Relaxed structures from a DFT study of the aqueous cleavage of the Si-Cl bond of Si(OSiH3)(OH)2-Cl (a cluster model of SiO2 with leftover Cl) by F⁻; 3 further explicit waters

They can include metastable forms and fragments. Learned potentials proposed many of the starting structures.

The reactants' complex (1 Cl, 1 F, 11 H, 6 O and 2 Si atoms, charge -1, singlet), relaxed in B3LYP-D4 in a continuum of water:
21
pbc="F F F"
O 1.554 -0.447 0
Si 0.759 0.922 -0.283
O -0.562 1.178 0.613
O 1.779 2.155 -0.065
Si 2.159 3.75 -0.236
Cl 0.185 0.961 -2.305
F 0.438 -2.659 -0.172
O -2.391 -0.708 0.75
O -0.831 -2.547 2.106
O -1.684 -2.059 -1.575
H 1.097 -1.36 -0.081
H -1.28 0.471 0.669
H 1.978 4.157 -1.65
H 3.573 3.922 0.165
H 1.282 4.567 0.635
H -1.953 -1.356 1.354
H -2.293 -1.136 -0.134
H -0.318 -2.675 1.261
H -1.245 -3.404 2.287
H -1.401 -1.41 -2.237
H -0.847 -2.321 -1.102

The products' complex (1 Cl, 1 F, 11 H, 6 O and 2 Si atoms, charge -1, singlet), relaxed in B3LYP-D4 in a continuum of water:
21
pbc="F F F"
O 2.626 -0.175 -0.28
Si 1.439 -0.993 -1.015
O 0.691 -0.207 -2.21
O 0.393 -1.577 0.085
Si -0.991 -2.472 0.264
Cl 1.934 2.686 0.568
F 2.157 -2.256 -1.704
O -0.462 2.025 -1.419
O 0.019 0.73 2.159
O -2.162 1.048 0.507
H 2.46 0.765 0.002
H 0.214 0.649 -1.973
H -1.962 -2.119 -0.797
H -0.651 -3.912 0.172
H -1.547 -2.165 1.599
H -1.154 1.727 -0.776
H 0.253 2.382 -0.845
H 0.334 -0.136 1.852
H 0.637 1.372 1.74
H -2.785 1.683 0.892
H -1.445 0.944 1.181

An intermediate (1 Cl, 1 F, 11 H, 6 O and 2 Si atoms, charge -1, singlet), relaxed in B3LYP-D4 in a continuum of water:
21
pbc="F F F"
O -0.795 -0.459 -1.297
Si -0.814 0.003 0.302
O 0.414 -0.445 1.339
O -2.148 0.741 0.917
Si -2.67 2.295 1.096
Cl -1.797 -2.106 0.802
F -0.042 1.476 -0.099
O 2.611 1.318 -1.128
O 1.887 -1.27 -1.976
O 1.996 -2.578 0.497
H -1.247 -1.303 -1.45
H 1.094 0.243 1.435
H -1.749 3.069 1.964
H -4.005 2.232 1.735
H -2.789 2.97 -0.22
H 2.48 0.4 -1.457
H 1.737 1.541 -0.76
H 2.009 -1.816 -1.165
H 0.951 -0.993 -1.915
H 1.495 -3.407 0.5
H 1.382 -1.91 0.88

A reactant or product on its own (1 Cl, 5 H, 3 O and 2 Si atoms, singlet), relaxed in B3LYP-D4 in a continuum of water:
11
pbc="F F F"
O -0.398 1.892 -1.157
Si 0.564 0.752 -0.519
O 1.664 0.321 -1.635
Cl 1.55 1.488 1.151
O -0.366 -0.469 -0.054
Si -1.171 -1.394 1.054
H -0.012 2.698 -1.533
H 2.376 -0.298 -1.409
H -0.539 -1.226 2.383
H -1.083 -2.805 0.616
H -2.585 -0.959 1.102
